Relaxed structures from a DFT study of SO2 adsorbed on hydroxylated monoclinic HfO2(-111), with 2.3 terminal OH and 2.3 bridging OH per nm²

They can include metastable forms and reference structures, such as a clean host or a free molecule. Learned potentials proposed many of the starting structures, and made any amorphous part.

A slab (H12Hf36O80S), relaxed in r2SCAN+rVV10 with the first 45 atoms held:
129
Lattice="11.8704 0 0 -4.9449 11.0328 0 0 0 28" pbc="T T F"
H 5.751 0.775 5.004
H 0.148 4.439 5
H 6.411 8.122 5.001
O 6.536 0.742 5.556
O 0.933 4.409 5.553
O 7.196 8.091 5.554
H 7.313 2.317 5.789
H 1.708 5.995 5.787
H -3.897 9.674 5.787
O 7.827 3.063 6.194
O 2.221 6.74 6.193
O -3.384 10.418 6.194
O 10.59 0.437 6.717
O 4.985 4.115 6.717
O -0.62 7.793 6.717
O 4.18 0.523 6.891
O -1.425 4.201 6.891
O 4.84 7.878 6.891
O 1.743 1.992 7.309
Hf 9.5 2.307 7.263
O 8.008 5.67 7.308
Hf 3.895 5.984 7.263
O 2.403 9.348 7.307
Hf -1.71 9.662 7.263
Hf 6.26 0.164 7.485
O 8.253 0.694 7.528
Hf 3.756 2.563 7.468
Hf 0.655 3.841 7.484
O 2.648 4.372 7.528
Hf -1.849 6.241 7.467
Hf 6.92 7.519 7.484
O -2.957 8.05 7.527
Hf 4.416 9.918 7.467
Hf 0.508 0.409 7.787
Hf 6.774 4.087 7.787
Hf 1.168 7.764 7.787
O 5.817 2.115 8.188
O 0.213 5.793 8.187
O 6.478 9.47 8.187
O -0.555 2.245 8.378
O 5.71 5.923 8.378
O 0.104 9.6 8.378
O 8.502 3.201 8.729
O 2.897 6.879 8.728
O -2.708 10.556 8.728
O 3.703 2.768 9.432
O -1.908 6.442 9.439
O 4.36 10.122 9.432
O 6.615 0.15 9.781
O 1.003 3.842 9.803
O 7.279 7.498 9.795
O 0.201 0.299 9.943
O 6.468 3.976 9.939
O 0.869 7.653 9.942
Hf 5.496 1.975 10.294
Hf -0.134 5.667 10.315
Hf 6.159 9.334 10.294
Hf 5.998 5.954 10.544
Hf 0.392 9.634 10.542
O 4.223 0.414 10.601
Hf -0.274 2.288 10.577
O -1.387 4.088 10.615
O 4.888 7.769 10.603
O 9.627 1.679 10.684
O 4.012 5.36 10.665
Hf 2.917 7.186 10.738
O -1.58 9.032 10.677
Hf -2.698 10.843 10.741
Hf 8.514 3.489 10.763
Hf 8.362 0.119 10.981
Hf 2.761 3.79 10.969
Hf -2.833 7.465 11.007
O 1.772 1.796 11.324
O 2.434 9.157 11.345
O 8.022 5.464 11.365
O 7.233 1.949 11.504
O 1.638 5.638 11.532
O -3.97 9.302 11.504
O 4.549 3.002 11.848
O 5.202 10.35 11.845
O -1.061 6.662 11.877
O -0.276 2.555 12.616
O 5.938 6.186 12.583
O 0.393 9.923 12.565
O 8.812 3.497 12.944
O 3.222 7.207 12.891
O -2.394 10.881 12.898
O 2.429 3.66 13.073
O -3.197 7.339 13.093
O 3.09 11.023 13.081
Hf 1.483 1.653 13.456
Hf 7.718 5.343 13.499
Hf 2.134 9.051 13.493
O 5.592 1.403 13.746
Hf 1.969 5.632 13.69
Hf 7.597 1.927 13.812
Hf 4.485 3.205 13.811
O 0.011 5.06 13.788
O 6.242 8.733 13.75
Hf -3.626 9.277 13.794
Hf 5.152 10.569 13.808
O 0.24 0.064 13.941
Hf -1.138 6.908 13.904
O 0.921 7.459 13.901
O 6.484 3.773 14.015
Hf 4.997 7.149 14.047
Hf -0.598 10.829 14.03
Hf -1.252 3.486 14.164
O 9.663 1.553 14.439
O -1.555 8.951 14.386
O 3.933 5.263 14.482
O 9.48 5.331 14.505
O 3.261 1.661 14.567
O 3.912 9.014 14.576
O 0.476 2.532 15.052
O 6.662 6.379 15.101
O 1.08 10.064 15.089
H 7.185 7.126 15.496
H 1.594 10.811 15.497
O 7.296 1.339 15.739
O 7.976 8.673 15.723
H 0.897 2.954 15.801
O 1.548 5.257 15.894
O -0.585 6.7 16.103
H -3.093 8.607 16.249
H 8.09 1.297 16.279
O -0.789 4.267 16.406
H 2.272 5.399 16.519
S -0.088 5.502 16.809

A slab (H12Hf36O80S), relaxed in r2SCAN+rVV10 with the first 45 atoms held:
129
Lattice="11.8704 0 0 -4.9449 11.0328 0 0 0 28" pbc="T T F"
H 5.751 0.775 5.004
H 0.148 4.439 5
H 6.411 8.122 5.001
O 6.536 0.742 5.556
O 0.933 4.409 5.553
O 7.196 8.091 5.554
H 7.313 2.317 5.789
H 1.708 5.995 5.787
H -3.897 9.674 5.787
O 7.827 3.063 6.194
O 2.221 6.74 6.193
O -3.384 10.418 6.194
O 10.59 0.437 6.717
O 4.985 4.115 6.717
O -0.62 7.793 6.717
O 4.18 0.523 6.891
O -1.425 4.201 6.891
O 4.84 7.878 6.891
O 1.743 1.992 7.309
Hf 9.5 2.307 7.263
O 8.008 5.67 7.308
Hf 3.895 5.984 7.263
O 2.403 9.348 7.307
Hf -1.71 9.662 7.263
Hf 6.26 0.164 7.485
O 8.253 0.694 7.528
Hf 3.756 2.563 7.468
Hf 0.655 3.841 7.484
O 2.648 4.372 7.528
Hf -1.849 6.241 7.467
Hf 6.92 7.519 7.484
O -2.957 8.05 7.527
Hf 4.416 9.918 7.467
Hf 0.508 0.409 7.787
Hf 6.774 4.087 7.787
Hf 1.168 7.764 7.787
O 5.817 2.115 8.188
O 0.213 5.793 8.187
O 6.478 9.47 8.187
O -0.555 2.245 8.378
O 5.71 5.923 8.378
O 0.104 9.6 8.378
O 8.502 3.201 8.729
O 2.897 6.879 8.728
O -2.708 10.556 8.728
O 3.7 2.765 9.431
O -1.91 6.442 9.432
O 4.365 10.123 9.439
O 6.614 0.144 9.796
O 1.007 3.827 9.78
O 7.278 7.515 9.797
O 0.207 0.294 9.943
O 6.469 3.975 9.936
O 0.862 7.66 9.942
Hf 5.495 1.977 10.294
Hf -0.111 5.651 10.288
Hf 6.149 9.336 10.296
Hf -0.268 2.276 10.545
Hf 5.997 5.955 10.547
O 4.223 0.414 10.604
O -1.381 4.085 10.608
O 4.888 7.77 10.612
Hf 0.387 9.636 10.586
O 9.629 1.669 10.684
O 4.025 5.366 10.678
O -1.595 9.036 10.69
Hf -2.686 10.863 10.747
Hf 8.513 3.483 10.752
Hf 2.902 7.181 10.751
Hf 8.357 0.112 10.996
Hf 2.758 3.806 10.972
Hf -2.847 7.462 10.985
O 1.772 1.802 11.344
O 8.032 5.457 11.348
O 2.43 9.153 11.359
O 7.234 1.947 11.507
O 1.63 5.639 11.488
O -3.969 9.317 11.542
O 4.555 3.008 11.835
O -1.069 6.662 11.833
O 5.213 10.33 11.866
O -0.278 2.539 12.573
O 5.995 6.232 12.582
O 0.376 9.901 12.612
O 8.808 3.512 12.922
O 3.205 7.203 12.917
O -2.378 10.918 12.931
O 2.429 3.689 13.052
O -3.221 7.308 13.081
O 3.091 11.018 13.09
Hf 1.478 1.707 13.498
Hf 7.748 5.341 13.497
Hf 2.109 9.043 13.513
O 0.001 5.045 13.732
Hf -3.577 9.305 13.721
O 5.582 1.395 13.786
Hf 7.584 1.914 13.822
Hf 4.501 3.242 13.795
Hf 1.987 5.608 13.804
Hf -1.108 6.86 13.791
Hf 5.168 10.567 13.826
O 6.31 8.75 13.864
O 0.262 0.102 13.962
Hf -1.256 3.456 14.044
O 6.514 3.771 13.994
Hf 5.001 7.154 14.037
O 0.903 7.434 13.999
O -1.554 8.838 14.248
Hf -0.628 10.853 14.156
O 9.675 1.557 14.413
O 4.065 5.267 14.413
O 3.256 1.77 14.558
O -2.344 5.324 14.576
O 3.933 9.014 14.557
O 0.426 2.706 15.101
O 6.673 6.336 15.12
O 1.108 10.05 15.109
H 0.941 3.461 15.497
H 1.615 10.781 15.544
H 7.188 6.984 15.621
O 1.706 4.994 15.723
O 7.324 1.345 15.752
O -3.732 9.008 15.864
O -1.801 10.669 16.044
H 8.111 1.317 16.304
H 2.484 4.967 16.285
H 2.854 0.436 16.51
S -2.616 9.242 16.887
O -3.161 9.902 18.049

A slab (H12Hf36O80S), relaxed in r2SCAN+rVV10 with the first 45 atoms held:
129
Lattice="11.8704 0 0 -4.9449 11.0328 0 0 0 28" pbc="T T F"
H 5.751 0.775 5.004
H 0.148 4.439 5
H 6.411 8.122 5.001
O 6.536 0.742 5.556
O 0.933 4.409 5.553
O 7.196 8.091 5.554
H 7.313 2.317 5.789
H 1.708 5.995 5.787
H -3.897 9.674 5.787
O 7.827 3.063 6.194
O 2.221 6.74 6.193
O -3.384 10.418 6.194
O 10.59 0.437 6.717
O 4.985 4.115 6.717
O -0.62 7.793 6.717
O 4.18 0.523 6.891
O -1.425 4.201 6.891
O 4.84 7.878 6.891
O 1.743 1.992 7.309
Hf 9.5 2.307 7.263
O 8.008 5.67 7.308
Hf 3.895 5.984 7.263
O 2.403 9.348 7.307
Hf -1.71 9.662 7.263
Hf 6.26 0.164 7.485
O 8.253 0.694 7.528
Hf 3.756 2.563 7.468
Hf 0.655 3.841 7.484
O 2.648 4.372 7.528
Hf -1.849 6.241 7.467
Hf 6.92 7.519 7.484
O -2.957 8.05 7.527
Hf 4.416 9.918 7.467
Hf 0.508 0.409 7.787
Hf 6.774 4.087 7.787
Hf 1.168 7.764 7.787
O 5.817 2.115 8.188
O 0.213 5.793 8.187
O 6.478 9.47 8.187
O -0.555 2.245 8.378
O 5.71 5.923 8.378
O 0.104 9.6 8.378
O 8.502 3.201 8.729
O 2.897 6.879 8.728
O -2.708 10.556 8.728
O 3.7 2.764 9.429
O -1.912 6.445 9.43
O 4.364 10.125 9.439
O 6.613 0.142 9.798
O 1.01 3.824 9.778
O 7.277 7.514 9.794
O 0.207 0.293 9.945
O 6.471 3.978 9.936
O 0.862 7.665 9.942
Hf 5.496 1.975 10.293
Hf -0.109 5.649 10.28
Hf 6.15 9.336 10.295
Hf -0.266 2.275 10.543
Hf 5.995 5.957 10.546
O 4.222 0.413 10.61
O -1.382 4.084 10.596
O 4.886 7.769 10.603
Hf 0.384 9.639 10.599
O 9.633 1.666 10.69
O 4.027 5.37 10.681
O -1.596 9.034 10.693
Hf 8.514 3.482 10.751
Hf 2.9 7.186 10.751
Hf -2.687 10.856 10.753
Hf 8.355 0.111 10.997
Hf 2.76 3.81 10.967
Hf -2.852 7.465 10.983
O 1.779 1.795 11.348
O 8.033 5.459 11.351
O 2.424 9.155 11.365
O 7.236 1.946 11.505
O 1.629 5.646 11.48
O -3.974 9.314 11.544
O 4.562 3.013 11.827
O -1.07 6.657 11.819
O 5.204 10.306 11.871
O -0.272 2.558 12.564
O 6.005 6.26 12.584
O 0.367 9.905 12.629
O 8.815 3.51 12.918
O 3.208 7.206 12.916
O 2.433 3.708 13.038
O -2.365 10.889 12.953
O -3.207 7.319 13.087
O 3.093 11.021 13.093
Hf 1.483 1.71 13.492
Hf 7.754 5.341 13.493
Hf 2.102 9.048 13.516
O 0.008 5.042 13.727
Hf -3.571 9.308 13.747
O 5.596 1.405 13.8
Hf 7.592 1.916 13.825
Hf 4.508 3.257 13.783
Hf 1.995 5.611 13.804
Hf -1.1 6.834 13.769
Hf 5.171 10.57 13.826
O 0.252 0.113 13.9
O 6.331 8.758 13.938
Hf -1.251 3.451 14.041
O 6.524 3.777 13.98
Hf 5.002 7.158 14.045
O 0.904 7.431 14.004
Hf -0.626 10.891 14.193
O -1.528 8.803 14.312
O 9.685 1.555 14.413
O 4.073 5.278 14.416
O 3.267 1.792 14.492
O -2.34 5.317 14.569
O 3.933 9.012 14.555
O 0.43 2.701 15.093
O 6.675 6.316 15.124
O 1.112 10.052 15.121
H 0.948 3.45 15.497
H 1.619 10.771 15.571
O 1.71 4.989 15.718
H 7.186 6.896 15.699
O 7.346 1.363 15.759
O -3.647 9.346 15.91
H -1.204 8.475 16.029
O -1.702 10.81 16.106
H 8.141 1.336 16.298
H 2.481 4.953 16.289
S -2.532 9.796 16.87
O -1.556 8.523 16.957
